Relaxed point defects in BaSr2Sc2CuLiTe2O5 (I-4m2)

Each is one defect in a periodic cell, named by the atoms that it adds and removes. Nearby atoms may have rearranged, and its site needn't be the most stable one. Unless it was free, the lattice is the bulk crystal's, which may come from another functional.

Te in place of one Sc atom (Ba9Cu9Li9O45Sc17Sr18Te19, charge -2, atomic moments summing to 0.7 μB), loosely relaxed in r2SCAN:
126
Lattice="12.5737 0 0 0 12.5737 0 6.2868 6.2868 14.1469" pbc="T T T"
Ba 2.086 6.296 0.014
Ba 6.284 6.262 0.001
Ba 10.485 6.295 0.014
Ba 2.003 2.032 0.137
Ba 10.562 2.045 0.131
Te 12.564 11.735 1.774
Sc 4.181 4.202 1.996
Sc 8.391 4.205 1.995
Sc 12.573 4.264 2.003
Sc 4.211 8.376 1.974
Sc 8.36 8.375 1.973
Sc 12.571 8.422 2.022
Sc 4.287 12.581 1.951
Sc 8.291 12.579 1.953
O 4.245 2.138 2.207
O 8.334 2.138 2.2
O 6.286 4.242 2.248
O 2.113 4.268 2.225
O 10.459 4.271 2.223
O 2.127 8.42 2.19
O 10.442 8.415 2.191
O 8.269 10.448 2.215
O 4.302 10.45 2.215
O 12.572 2.327 2.265
O 4.19 6.305 2.286
O 8.38 6.304 2.289
O 12.575 6.378 2.335
O 6.285 8.331 2.257
O 2.376 12.584 2.314
O 6.29 12.6 2.392
O 10.193 12.574 2.356
O 12.568 10.132 3.159
Sr 1.986 2 3.66
Sr 10.585 2.003 3.665
Sr 6.287 2.132 3.725
Sr 2.094 6.321 3.742
Sr 6.286 6.284 3.73
Sr 10.477 6.321 3.741
Sr 6.286 10.471 3.74
Sr 2.237 10.517 3.821
Sr 10.327 10.511 3.833
Te 4.168 4.181 5.429
Te 8.403 4.178 5.43
Te 12.571 4.19 5.47
Te 4.202 8.378 5.462
Te 8.361 8.373 5.468
Te 4.215 12.613 5.497
Te 8.355 12.612 5.504
Te 12.567 8.308 5.585
Te 12.573 12.557 5.564
Li 6.286 4.193 7.048
Li 10.484 4.187 7.08
Li 14.66 4.189 7.079
Cu 4.188 6.262 7.073
Cu 8.378 6.257 7.076
Li 6.28 8.392 7.1
Li 10.455 8.363 7.121
Li 14.684 8.366 7.117
Cu 4.199 10.497 7.076
Cu 8.364 10.496 7.08
Cu 12.571 10.45 7.126
Li 6.282 12.596 7.121
Li 10.466 12.585 7.116
Li 14.68 12.583 7.115
Cu 12.572 14.643 7.106
Cu 4.192 14.697 7.11
Cu 8.379 14.696 7.117
Cu 12.569 6.263 7.156
Te 6.285 6.286 8.704
Te 10.444 6.269 8.747
Te 14.698 6.271 8.742
Te 6.281 10.486 8.723
Te 10.448 10.474 8.739
Te 14.693 10.473 8.74
Te 6.283 14.7 8.739
Te 10.465 14.685 8.75
Te 14.68 14.683 8.745
Sr 8.381 8.402 10.434
Sr 12.573 8.408 10.378
Sr 16.762 8.403 10.432
Sr 12.571 12.544 10.378
Sr 8.371 12.579 10.413
Sr 16.772 12.579 10.411
Sr 8.377 16.774 10.404
Sr 12.573 16.774 10.373
Sr 16.766 16.773 10.397
O 12.574 6.304 11.774
O 16.745 6.287 11.848
O 6.284 8.425 11.8
O 12.571 14.655 11.82
O 8.4 6.287 11.859
O 10.493 8.4 11.877
O 14.651 8.4 11.882
O 8.381 10.505 11.875
O 12.572 10.486 11.874
O 16.763 10.505 11.879
O 6.283 12.591 11.856
O 10.479 12.573 11.858
O 14.662 12.573 11.854
O 8.391 14.681 11.886
O 16.752 14.681 11.884
O 6.283 16.777 11.903
O 10.504 16.76 11.878
O 14.641 16.759 11.874
Sc 6.283 6.316 12.102
Sc 10.5 6.316 12.096
Sc 14.648 6.315 12.097
Sc 6.286 10.49 12.14
Sc 10.462 10.481 12.144
Sc 14.681 10.483 12.143
Sc 10.501 14.643 12.092
Sc 14.641 14.642 12.09
Sc 6.285 14.68 12.159
O 6.276 6.609 14.02
Ba 8.589 16.695 14.002
Ba 16.558 16.687 13.993
O 10.597 6.278 14.084
O 14.565 6.274 14.086
Ba 12.574 8.442 14.124
O 10.506 10.535 14.136
O 14.639 10.538 14.135
O 6.286 10.561 14.127
O 6.283 14.613 14.133
O 10.526 14.64 14.105
O 14.617 14.637 14.103
Ba 12.574 16.741 14.105

Li in place of one O atom (Ba9Cu9Li10O44Sc18Sr18Te18, charge +1), loosely relaxed in r2SCAN:
126
Lattice="12.5737 0 0 0 12.5737 0 6.2868 6.2868 14.1469" pbc="T T T"
Ba 6.291 2.096 0.012
O 4.244 4.221 0.024
O 8.33 4.225 0.025
Ba 6.287 6.31 0.006
O 0.001 8.384 0.001
O 4.165 8.383 0.012
O 8.406 8.383 0.014
Ba 6.287 10.456 0.007
O 4.244 12.543 0.024
O 8.332 12.541 0.025
Ba 2.484 2.095 0.119
Ba 10.085 2.097 0.119
Sc 4.221 4.24 2.049
Sc 8.353 4.24 2.049
Sc 12.573 4.198 1.979
Sc 4.184 8.383 2.02
Sc 8.389 8.382 2.021
Sc 12.574 8.383 1.997
Sc 4.221 12.525 2.048
Sc 8.353 12.524 2.049
Sc 12.574 12.567 1.979
O 4.235 2.096 2.237
O 8.34 2.096 2.24
O 2.104 4.167 2.234
O 10.469 4.167 2.236
O 12.575 6.27 2.226
O 6.286 8.382 2.249
O 12.572 10.496 2.227
O 2.103 12.6 2.236
O 10.469 12.599 2.238
O 6.286 4.221 2.312
O 4.185 6.3 2.301
O 8.387 6.299 2.302
O 2.088 8.381 2.257
O 10.485 8.383 2.257
O 4.185 10.467 2.302
O 8.39 10.466 2.302
O 6.286 12.545 2.312
Sr 2.08 10.477 3.75
Sr 2.134 2.098 3.788
Sr 6.287 2.097 3.779
Sr 10.438 2.096 3.792
Sr 2.083 6.288 3.753
Sr 6.287 6.316 3.79
Sr 10.489 6.289 3.751
Sr 6.288 10.45 3.787
Sr 10.49 10.478 3.754
Te 12.576 4.183 5.409
Te 12.572 8.385 5.445
Te 12.575 12.589 5.406
Te 4.194 4.205 5.454
Te 8.378 4.204 5.454
Te 4.186 8.379 5.467
Te 8.392 8.383 5.467
Te 4.194 12.564 5.453
Te 8.379 12.564 5.458
Li 6.286 4.204 7.098
Li 10.494 4.201 7.073
Li 14.652 4.201 7.073
Cu 4.191 6.294 7.109
Cu 8.383 6.295 7.109
Cu 12.571 6.27 7.072
Li 6.287 8.382 7.104
Li 10.488 8.383 7.096
Li 14.659 8.382 7.094
Cu 4.189 10.47 7.108
Cu 8.383 10.47 7.113
Cu 12.572 10.499 7.072
Li 6.284 12.562 7.1
Li 10.495 12.563 7.073
Li 14.652 12.564 7.073
Cu 4.191 14.671 7.078
Cu 8.378 14.672 7.078
Cu 12.572 14.67 7.055
Te 10.481 6.287 8.729
Te 14.666 6.286 8.724
Te 10.484 10.48 8.733
Te 14.663 10.476 8.728
Te 6.286 14.67 8.72
Te 10.483 14.665 8.703
Te 14.662 14.67 8.705
Te 6.285 6.293 8.753
Te 6.283 10.468 8.756
Sr 8.401 8.382 10.45
Sr 12.573 8.384 10.424
Sr 16.745 8.382 10.45
Sr 8.389 12.578 10.401
Sr 12.575 12.585 10.394
Sr 16.758 12.58 10.4
Sr 8.39 16.76 10.398
Sr 12.573 16.752 10.396
Sr 16.758 16.76 10.402
O 8.397 6.271 11.891
O 12.574 6.272 11.864
O 16.751 6.271 11.888
O 6.286 8.382 11.929
O 8.396 10.495 11.89
O 12.574 10.497 11.864
O 16.751 10.497 11.889
O 6.285 12.57 11.945
O 10.48 12.583 11.906
O 14.666 12.584 11.907
O 8.383 14.671 11.886
O 12.574 14.669 11.902
O 16.764 14.67 11.888
O 6.288 16.768 11.941
O 10.48 16.756 11.909
O 14.664 16.757 11.908
O 10.495 8.383 11.97
O 14.654 8.384 11.968
Sc 6.286 6.265 12.122
Sc 10.498 6.258 12.144
Sc 14.651 6.259 12.146
Sc 6.286 10.499 12.123
Sc 10.498 10.508 12.144
Sc 14.651 10.508 12.145
Sc 6.286 14.67 12.15
Sc 10.479 14.669 12.15
Sc 14.667 14.67 12.152
Li 6.285 8.379 13.807
O 6.283 6.468 14.131
O 6.283 10.292 14.131
Ba 8.397 12.579 14.135
Ba 16.75 12.581 14.137
Ba 8.396 16.763 14.137
Ba 16.752 16.762 14.134

Li in place of one O atom (Ba9Cu9Li10O44Sc18Sr18Te18, charge +3), loosely relaxed in r2SCAN:
126
Lattice="12.5737 0 0 0 12.5737 0 6.2868 6.2868 14.1469" pbc="T T T"
Ba 6.286 2.095 0.004
Ba 6.288 6.305 0.004
O 12.574 8.383 0.007
Ba 6.287 10.463 0.005
Ba 2.149 6.331 0.058
Ba 10.424 6.328 0.062
Ba 2.148 10.438 0.061
Ba 10.426 10.44 0.059
Li 12.576 2.093 0.513
Sc 4.212 4.218 2.005
Sc 8.364 4.218 2.004
Sc 12.574 4.211 2.009
Sc 4.206 8.383 2.016
Sc 8.369 8.382 2.017
Sc 12.575 8.383 2.005
Sc 4.211 12.546 2.005
Sc 8.364 12.547 2.004
Sc 12.574 12.553 2.01
O 4.207 2.096 2.191
O 8.365 2.096 2.194
O 2.104 4.204 2.213
O 10.47 4.207 2.216
O 12.576 6.271 2.182
O 2.099 8.381 2.229
O 6.287 8.382 2.236
O 10.476 8.383 2.229
O 12.575 10.494 2.186
O 2.104 12.561 2.218
O 10.47 12.557 2.22
O 12.578 2.095 2.311
O 6.288 4.207 2.253
O 4.194 6.294 2.253
O 8.38 6.294 2.257
O 4.195 10.471 2.255
O 8.381 10.471 2.257
O 6.287 12.559 2.253
Sr 2.121 2.098 3.717
Sr 6.284 2.096 3.739
Sr 10.457 2.096 3.708
Sr 10.467 6.285 3.75
Sr 2.107 10.482 3.749
Sr 2.108 6.282 3.751
Sr 6.286 6.295 3.765
Sr 6.286 10.472 3.765
Sr 10.467 10.48 3.753
Te 4.204 4.196 5.444
Te 8.371 4.197 5.441
Te 12.575 4.179 5.386
Te 12.577 8.385 5.394
Te 4.204 12.57 5.444
Te 8.372 12.57 5.446
Te 12.574 12.589 5.38
Te 4.2 8.383 5.456
Te 8.379 8.386 5.46
Li 10.489 4.165 7.026
Li 14.658 4.166 7.027
Cu 12.573 6.272 6.989
Li 10.509 8.383 7.049
Li 14.643 8.383 7.049
Cu 12.575 10.494 6.988
Li 10.491 12.6 7.027
Li 14.658 12.598 7.026
Cu 12.573 14.668 7.035
Li 6.287 4.209 7.095
Cu 4.195 6.289 7.093
Cu 8.377 6.288 7.092
Li 6.287 8.383 7.081
Cu 4.194 10.478 7.091
Cu 8.378 10.479 7.096
Li 6.286 12.558 7.096
Cu 4.197 14.67 7.066
Cu 8.374 14.671 7.067
Te 10.517 6.253 8.669
Te 14.628 6.252 8.669
Te 10.521 10.512 8.671
Te 14.631 10.511 8.671
Te 6.286 14.672 8.728
Te 10.487 14.668 8.688
Te 14.655 14.668 8.687
Te 6.284 6.322 8.794
Te 6.284 10.441 8.793
Sr 8.557 8.384 10.217
Sr 16.579 8.384 10.206
Sr 12.577 8.384 10.377
Sr 8.401 12.59 10.365
Sr 12.575 12.606 10.372
Sr 16.746 12.589 10.363
Sr 12.574 16.731 10.372
Sr 16.745 16.749 10.363
Sr 8.401 16.75 10.362
O 12.573 6.248 11.835
O 8.314 6.456 11.842
O 16.831 6.461 11.841
O 8.317 10.313 11.844
O 16.831 10.307 11.844
O 12.573 10.518 11.837
O 10.528 8.383 11.898
O 14.62 8.383 11.904
O 10.43 12.569 11.872
O 14.718 12.569 11.872
O 8.366 14.672 11.861
O 12.574 14.67 11.892
O 16.781 14.669 11.86
O 10.428 16.771 11.872
O 14.717 16.77 11.871
O 6.285 12.564 11.999
O 6.285 16.776 11.998
Sc 6.285 6.138 12.146
Sc 10.509 6.257 12.103
Sc 14.636 6.255 12.103
Sc 10.51 10.51 12.103
Sc 14.636 10.511 12.102
Sc 6.287 10.629 12.145
Sc 10.466 14.67 12.133
Sc 14.681 14.67 12.134
Sc 6.287 14.671 12.174
O 6.289 6.63 14.106
Ba 8.794 8.382 14.076
Ba 16.358 8.383 14.086
O 6.29 10.131 14.105
O 10.513 10.505 14.117
O 14.634 10.504 14.116
O 10.449 14.67 14.142
O 14.7 14.67 14.143
O 10.512 18.834 14.117
O 14.636 18.834 14.117

Li in place of one O atom (Ba9Cu9Li10O44Sc18Sr18Te18, charge -1), loosely relaxed in r2SCAN:
126
Lattice="12.5737 0 0 0 12.5737 0 6.2868 6.2868 14.1469" pbc="T T T"
Ba 6.287 2.093 0.016
O 4.257 4.239 0.031
O 8.319 4.234 0.03
Ba 2.036 6.246 0.032
Ba 10.539 6.246 0.032
Ba 6.288 6.32 0.007
O 4.181 8.375 0.016
O 8.392 8.377 0.016
Ba 2.036 10.525 0.022
Ba 6.286 10.455 0
Ba 10.536 10.526 0.021
O 4.258 12.538 0.028
O 8.32 12.54 0.026
Ba 2.484 2.114 0.134
Ba 10.097 2.112 0.133
Sc 4.175 8.384 2.014
Sc 8.401 8.385 2.014
Sc 12.574 8.387 1.97
Sc 4.222 12.532 2.047
Sc 8.354 12.532 2.047
Sc 12.576 12.712 2.034
Sc 12.575 4.048 2.052
Sc 4.226 4.24 2.056
Sc 8.351 4.238 2.054
O 12.576 6.283 2.148
O 4.271 2.099 2.233
O 8.307 2.099 2.232
O 12.578 10.492 2.17
O 2.131 4.141 2.255
O 10.445 4.143 2.252
O 6.288 4.238 2.339
O 4.187 6.302 2.314
O 8.391 6.302 2.311
O 2.091 8.385 2.254
O 6.288 8.384 2.258
O 10.486 8.385 2.255
O 4.188 10.468 2.304
O 8.388 10.469 2.307
O 6.288 12.534 2.329
O 2.128 12.624 2.252
O 10.447 12.621 2.252
Sr 2.054 6.279 3.723
Sr 10.523 6.279 3.726
Sr 2.055 10.495 3.721
Sr 10.522 10.495 3.72
Sr 2.186 2.093 3.844
Sr 6.287 2.096 3.777
Sr 10.39 2.091 3.84
Sr 6.289 6.326 3.788
Sr 6.286 10.446 3.782
Te 12.572 4.171 5.309
Te 12.574 12.588 5.334
Te 12.577 8.388 5.444
Te 4.186 4.214 5.47
Te 8.388 4.215 5.469
Te 4.174 8.382 5.468
Te 8.404 8.386 5.47
Te 8.384 12.549 5.47
Te 4.188 12.551 5.468
Li 10.559 4.218 7.045
Li 14.587 4.217 7.044
Cu 12.564 6.21 7.049
Cu 12.564 14.673 6.992
Li 6.287 4.209 7.097
Cu 4.182 6.301 7.121
Cu 8.391 6.302 7.115
Li 6.288 8.386 7.095
Li 10.508 8.374 7.103
Li 14.644 8.381 7.101
Cu 4.187 10.463 7.114
Cu 8.388 10.463 7.125
Cu 12.575 10.554 7.068
Li 14.601 12.549 7.055
Li 6.285 12.555 7.097
Li 10.546 12.551 7.055
Cu 4.181 14.669 7.073
Cu 8.387 14.669 7.069
Te 6.285 6.3 8.745
Te 14.662 6.29 8.747
Te 14.673 10.469 8.749
Te 6.285 14.668 8.711
Te 10.495 14.671 8.685
Te 14.644 14.672 8.683
Te 10.476 6.289 8.756
Te 6.282 10.466 8.752
Te 10.478 10.469 8.751
Sr 12.573 8.379 10.427
Sr 8.394 12.576 10.41
Sr 12.573 12.591 10.396
Sr 16.75 12.578 10.41
Sr 12.572 16.746 10.4
Sr 8.391 16.76 10.41
Sr 16.751 16.76 10.404
Sr 8.396 8.384 10.478
Sr 16.749 8.382 10.477
O 8.399 6.26 11.897
O 12.573 6.266 11.867
O 16.744 6.261 11.891
O 6.284 8.373 11.95
O 8.402 10.497 11.899
O 12.573 10.494 11.866
O 16.743 10.495 11.899
O 6.283 12.579 11.899
O 10.489 12.581 11.894
O 14.655 12.581 11.895
O 8.385 14.667 11.862
O 12.573 14.668 11.911
O 16.759 14.668 11.856
O 6.282 16.754 11.888
O 10.487 16.754 11.903
O 14.657 16.755 11.902
O 10.505 8.38 11.952
O 14.639 8.38 11.953
Sc 6.285 6.265 12.132
Sc 10.49 6.261 12.148
Sc 14.654 6.261 12.147
Sc 6.287 10.499 12.138
Sc 6.285 14.67 12.125
Sc 10.497 10.508 12.152
Sc 14.65 10.507 12.151
Sc 10.466 14.669 12.162
Sc 14.68 14.669 12.163
Li 6.29 8.383 13.877
O 6.279 6.335 14.106
O 6.285 10.39 14.107
O 6.285 14.683 14.117

Li in place of one O atom (Ba9Cu9Li10O44Sc18Sr18Te18, charge -3, atomic moments summing to 1 μB), relaxed in r2SCAN:
126
Lattice="12.5737 0 0 0 12.5737 0 6.2868 6.2868 14.1469" pbc="T T T"
Ba 2.082 2.084 0.05
Ba 10.483 2.079 0.049
O 4.207 4.244 0.043
O 8.363 4.24 0.041
O 12.575 4.217 0.028
Ba 2.08 6.252 0.024
Ba 10.49 6.251 0.023
O 12.573 8.325 0.027
O 4.165 8.37 0.028
O 8.406 8.366 0.028
Ba 2.066 10.499 0.025
Ba 10.504 10.508 0.023
O 12.57 12.543 0.045
Ba 6.289 2.089 0.053
Ba 6.285 6.3 0.061
Ba 6.285 10.462 0.079
O 4.219 12.523 0.063
O 8.349 12.532 0.062
Sc 4.182 4.19 2.041
Sc 8.39 4.189 2.04
Sc 12.572 4.198 2.009
Sc 4.169 8.395 2.038
Sc 8.403 8.396 2.037
Sc 12.572 8.367 2.026
Sc 12.575 12.569 2.015
Sc 4.186 12.58 2.055
Sc 8.383 12.579 2.056
O 6.287 4.192 2.229
O 6.285 8.408 2.203
O 4.198 2.103 2.261
O 8.375 2.103 2.253
O 12.577 2.098 2.283
O 2.088 4.2 2.26
O 10.486 4.201 2.257
O 4.162 6.298 2.273
O 8.412 6.298 2.272
O 12.573 6.289 2.32
O 2.08 8.385 2.263
O 10.493 8.386 2.263
O 4.18 10.483 2.28
O 8.39 10.483 2.274
O 12.577 10.467 2.28
O 2.088 12.574 2.268
O 6.285 12.573 2.283
O 10.486 12.571 2.26
Sr 2.073 2.103 3.741
Sr 6.287 2.118 3.743
Sr 10.499 2.099 3.734
Sr 6.288 6.302 3.682
Sr 10.501 10.488 3.748
Sr 2.098 6.289 3.781
Sr 10.473 6.288 3.78
Sr 2.073 10.486 3.756
Sr 6.284 10.49 3.772
Te 4.14 4.115 5.379
Te 8.448 4.102 5.372
Te 4.123 8.479 5.368
Te 8.457 8.491 5.361
Te 4.167 12.633 5.375
Te 8.408 12.631 5.363
Te 12.575 4.19 5.487
Te 12.573 8.361 5.499
Te 12.571 12.57 5.47
Cu 5.131 6.304 6.383
Cu 7.488 6.304 6.359
Li 6.299 4.23 7.028
Li 6.297 8.409 6.971
Cu 4.134 10.542 7.019
Cu 8.435 10.55 7.027
Li 6.293 12.733 6.959
Li 10.443 4.221 7.107
Li 14.71 4.229 7.107
Li 10.426 8.31 7.123
Li 14.721 8.304 7.126
Cu 12.572 10.463 7.112
Li 10.445 12.572 7.099
Li 14.696 12.572 7.098
Cu 4.182 14.69 7.112
Cu 8.393 14.677 7.11
Cu 12.573 14.67 7.116
Cu 12.566 6.265 7.163
Te 6.283 10.677 8.518
Te 10.481 10.465 8.735
Te 14.665 10.465 8.731
Te 6.287 14.709 8.731
Te 10.473 14.664 8.744
Te 14.671 14.665 8.74
Te 10.491 6.251 8.807
Te 14.633 6.251 8.816
Te 6.267 6.255 9.023
Li 6.28 8.59 9.663
Sr 8.376 12.543 10.423
Sr 16.766 12.543 10.424
Sr 12.571 12.567 10.433
Sr 12.57 16.758 10.449
Sr 8.663 8.322 10.496
Sr 12.57 8.346 10.46
Sr 16.477 8.319 10.499
Sr 8.383 16.774 10.468
Sr 16.757 16.773 10.469
O 8.415 10.434 11.927
O 16.727 10.435 11.93
O 12.57 10.507 11.9
O 6.284 12.55 11.883
O 10.472 12.57 11.917
O 14.667 12.57 11.915
O 8.377 14.648 11.897
O 16.765 14.647 11.896
O 12.571 14.652 11.923
O 10.47 16.74 11.95
O 12.568 6.231 11.982
O 8.412 6.302 12.016
O 16.726 6.302 12.028
O 10.565 8.372 12.025
O 14.572 8.373 12.025
O 6.283 16.734 12.01
O 14.669 16.739 11.955
Sc 6.286 6.297 12.126
Sc 6.284 10.43 12.111
Sc 10.507 6.243 12.227
Sc 14.632 6.243 12.226
Sc 10.496 10.495 12.206
Sc 14.646 10.495 12.205
Sc 6.285 14.643 12.171
Sc 10.468 14.655 12.181
Sc 14.674 14.654 12.182

Li in place of one O atom (Ba9Cu9Li10O44Sc18Sr18Te18, charge +2, atomic moments summing to 0.4 μB), loosely relaxed in r2SCAN:
126
Lattice="12.5737 0 0 0 12.5737 0 6.2868 6.2868 14.1469" pbc="T T T"
Ba 2.133 6.315 0.029
Ba 10.441 6.315 0.029
Ba 2.134 10.45 0.028
Ba 10.441 10.451 0.03
Li 12.574 2.095 0.455
Sc 4.211 4.219 2
Sc 8.364 4.219 2
Sc 12.575 4.214 2.019
Sc 4.2 8.383 2.002
Sc 8.376 8.383 2.003
Sc 12.575 8.383 1.994
Sc 4.211 12.546 2
Sc 8.364 12.546 2
Sc 12.575 12.552 2.02
O 4.207 2.096 2.19
O 8.368 2.096 2.19
O 2.107 4.206 2.219
O 10.469 4.206 2.219
O 12.575 6.277 2.194
O 2.097 8.383 2.228
O 6.287 8.382 2.225
O 10.479 8.382 2.23
O 12.575 10.489 2.197
O 2.107 12.558 2.22
O 10.469 12.559 2.221
O 12.575 2.096 2.278
O 6.287 4.205 2.253
O 4.195 6.295 2.252
O 8.381 6.295 2.253
O 4.195 10.47 2.251
O 8.381 10.471 2.253
O 6.287 12.56 2.252
Sr 2.116 2.097 3.702
Sr 6.287 2.096 3.726
Sr 10.46 2.096 3.702
Sr 2.104 6.29 3.739
Sr 10.471 6.289 3.741
Sr 2.104 10.477 3.739
Sr 10.471 10.477 3.74
Sr 6.288 6.296 3.75
Sr 6.287 10.47 3.751
Te 4.198 4.194 5.424
Te 8.376 4.191 5.426
Te 12.575 4.187 5.397
Te 4.197 8.384 5.441
Te 8.38 8.384 5.444
Te 12.577 8.383 5.401
Te 4.199 12.575 5.424
Te 8.375 12.575 5.425
Te 12.575 12.58 5.393
Li 10.482 4.179 7.04
Li 14.666 4.179 7.041
Cu 12.573 6.279 7.028
Cu 12.575 10.485 7.027
Li 10.482 12.585 7.039
Li 14.667 12.585 7.04
Cu 12.573 14.668 7.049
Li 6.286 4.201 7.078
Cu 4.196 6.288 7.08
Cu 8.374 6.286 7.079
Li 6.286 8.383 7.079
Li 10.494 8.382 7.055
Li 14.658 8.383 7.055
Cu 4.196 10.482 7.077
Cu 8.374 10.483 7.08
Li 6.286 12.566 7.079
Cu 4.199 14.67 7.061
Cu 8.373 14.67 7.063
Te 10.488 6.274 8.689
Te 14.654 6.275 8.689
Te 10.491 10.491 8.688
Te 14.657 10.49 8.69
Te 6.286 14.671 8.723
Te 10.474 14.668 8.692
Te 14.672 14.668 8.692
Te 6.284 6.304 8.758
Te 6.283 10.462 8.756
Sr 8.499 8.383 10.293
Sr 16.646 8.382 10.292
Sr 12.574 8.382 10.381
Sr 8.387 12.577 10.388
Sr 12.574 12.603 10.366
Sr 16.761 12.578 10.389
Sr 12.574 16.735 10.366
Sr 8.386 16.762 10.389
Sr 16.76 16.763 10.389
O 12.574 6.254 11.828
O 12.574 10.512 11.829
O 8.361 6.37 11.871
O 16.786 6.372 11.873
O 10.52 8.382 11.919
O 14.626 8.383 11.921
O 8.362 10.397 11.872
O 16.786 10.394 11.872
O 10.453 12.577 11.874
O 14.692 12.577 11.874
O 8.369 14.67 11.868
O 12.574 14.669 11.887
O 16.778 14.67 11.867
O 10.454 16.761 11.874
O 14.692 16.762 11.874
O 6.285 12.549 11.977
O 6.285 16.79 11.978
Sc 10.508 6.25 12.1
Sc 14.639 6.25 12.101
Sc 10.508 10.516 12.1
Sc 14.639 10.516 12.101
Sc 10.47 14.67 12.128
Sc 14.677 14.67 12.129
Sc 6.286 6.217 12.156
Sc 6.287 10.549 12.155
Sc 6.286 14.67 12.161
O 6.288 6.574 14.138
Ba 8.788 8.383 14.066
Ba 12.574 8.383 14.142
Ba 16.359 8.384 14.068
O 6.289 10.19 14.137
O 10.521 10.507 14.119
O 14.627 10.507 14.12
Ba 12.574 12.594 14.145
O 6.287 14.671 14.145
O 10.453 14.669 14.135
O 14.695 14.67 14.136
Ba 12.574 16.746 14.145
O 10.521 18.832 14.119
O 14.628 18.832 14.12

Li in place of one Te atom (Ba9Cu9Li10O45Sc18Sr18Te17, charge +1), loosely relaxed in r2SCAN:
126
Lattice="12.5737 0 0 0 12.5737 0 6.2868 6.2868 14.1469" pbc="T T T"
O 4.167 0 0.002
O 8.406 12.573 0.003
Sc 4.198 4.197 1.984
Sc 8.375 4.197 1.984
Sc 12.574 4.189 1.991
Sc 4.199 8.374 1.984
Sc 8.375 8.373 1.983
Sc 12.573 8.382 1.995
Sc 4.185 12.572 2
Sc 8.389 12.571 2.001
Sc 12.574 12.573 1.963
O 2.095 4.192 2.24
O 6.286 4.187 2.234
O 10.477 4.192 2.237
O 2.095 8.379 2.236
O 6.286 8.381 2.236
O 10.477 8.378 2.239
O 4.193 2.097 2.256
O 8.382 2.097 2.255
O 12.573 2.085 2.32
O 4.189 6.286 2.254
O 8.381 6.286 2.259
O 12.573 6.286 2.282
O 4.193 10.475 2.256
O 8.381 10.474 2.255
O 12.575 10.489 2.317
O 2.078 12.573 2.313
O 6.287 12.574 2.256
O 10.496 12.578 2.314
Sr 2.119 2.124 3.712
Sr 6.287 2.1 3.736
Sr 10.455 2.131 3.713
Sr 2.099 6.287 3.731
Sr 6.282 6.282 3.731
Sr 10.473 6.285 3.731
Sr 2.119 10.445 3.708
Sr 10.457 10.447 3.704
Sr 6.287 10.473 3.733
Te 4.203 4.196 5.428
Te 8.374 4.195 5.43
Te 4.202 8.382 5.431
Te 8.371 8.376 5.432
Te 4.121 12.573 5.435
Te 8.45 12.576 5.437
Te 12.569 4.136 5.459
Te 12.571 8.436 5.468
Li 12.564 12.569 5.628
Li 6.285 12.573 7.049
Li 6.285 4.191 7.071
Li 10.453 4.198 7.07
Li 14.691 4.2 7.07
Cu 4.19 6.287 7.071
Cu 8.38 6.286 7.069
Cu 12.572 6.286 7.061
Li 6.285 8.379 7.069
Li 10.453 8.372 7.069
Li 14.693 8.373 7.072
Cu 4.198 10.471 7.064
Cu 8.371 10.471 7.064
Cu 4.197 14.675 7.066
Cu 8.372 14.677 7.069
Cu 12.576 10.445 7.156
Li 10.428 12.577 7.182
Li 14.711 12.573 7.176
Cu 12.57 14.699 7.152
Te 6.287 6.287 8.7
Te 10.483 6.287 8.7
Te 14.661 6.287 8.708
Te 6.285 10.48 8.689
Te 10.469 10.461 8.705
Te 14.676 10.463 8.712
Te 6.286 14.657 8.697
Te 10.473 14.683 8.713
Te 14.67 14.683 8.712
Sr 8.379 8.378 10.394
Sr 12.572 8.374 10.414
Sr 16.769 8.378 10.397
Sr 8.376 12.572 10.411
Sr 12.575 12.573 10.385
Sr 16.769 12.574 10.405
Sr 8.376 16.768 10.396
Sr 12.575 16.771 10.41
Sr 16.769 16.765 10.394
O 8.38 6.286 11.869
O 12.573 6.285 11.891
O 16.766 6.284 11.868
O 6.286 8.381 11.889
O 10.471 8.38 11.897
O 14.672 8.38 11.898
O 8.381 10.472 11.875
O 12.573 10.478 11.863
O 16.764 10.475 11.875
O 6.283 12.573 11.902
O 10.479 12.572 11.883
O 14.668 12.572 11.883
O 8.381 14.673 11.878
O 12.573 14.67 11.864
O 16.765 14.673 11.878
O 6.285 16.764 11.891
O 10.474 16.765 11.898
O 14.673 16.764 11.899
Sc 6.285 6.286 12.131
Sc 10.474 6.286 12.144
Sc 14.672 6.286 12.145
Sc 6.286 10.477 12.136
Sc 10.48 10.48 12.127
Sc 14.665 10.479 12.128
Sc 6.286 14.669 12.139
Sc 10.48 14.665 12.127
Sc 14.666 14.665 12.127
O 6.287 6.286 14.134
Ba 8.394 8.389 14.115
Ba 12.572 8.378 14.139
Ba 16.754 8.39 14.11
O 6.287 10.463 14.141
O 10.478 10.479 14.131
O 14.667 10.479 14.132
Ba 8.384 12.571 14.132
Ba 12.575 12.571 14.122
Ba 16.76 12.571 14.137
O 6.286 14.682 14.145
O 10.479 14.665 14.131
O 14.668 14.666 14.13
Ba 8.394 16.757 14.112
Ba 12.572 16.767 14.142
Ba 16.755 16.757 14.115
